Relaxed crystal structures

CaAl2O4 (P21), relaxed in HSEsol:
{"group": "P2_1", "cell": {"a": 8.14, "b": 8.578, "c": 5.043, "beta": 94.96}, "sites": [["Ca", "2a", 0.4678, 0, 0.2634], ["Ca", "2a", 0.0307, 0.9938, 0.2036], ["Al", "2a", 0.1848, 0.8372, 0.7148], ["Al", "2a", 0.7964, 0.8472, 0.7179], ["Al", "2a", 0.7126, 0.6775, 0.2101], ["Al", "2a", 0.6796, 0.1733, 0.8], ["O", "2a", 0.2631, 0.1702, 0.4404], ["O", "2a", 0.7255, 0.3237, 0.5844], ["O", "2a", 0.6546, 0.9954, 0.6353], ["O", "2a", 0.2594, 0.991, 0.9216], ["O", "2a", 0.1634, 0.3097, 0.9409], ["O", "2a", 0.1845, 0.6684, 0.9098], ["O", "2a", 0.4887, 0.2289, 0.9063], ["O", "2a", 0.9863, 0.9049, 0.6184]]}
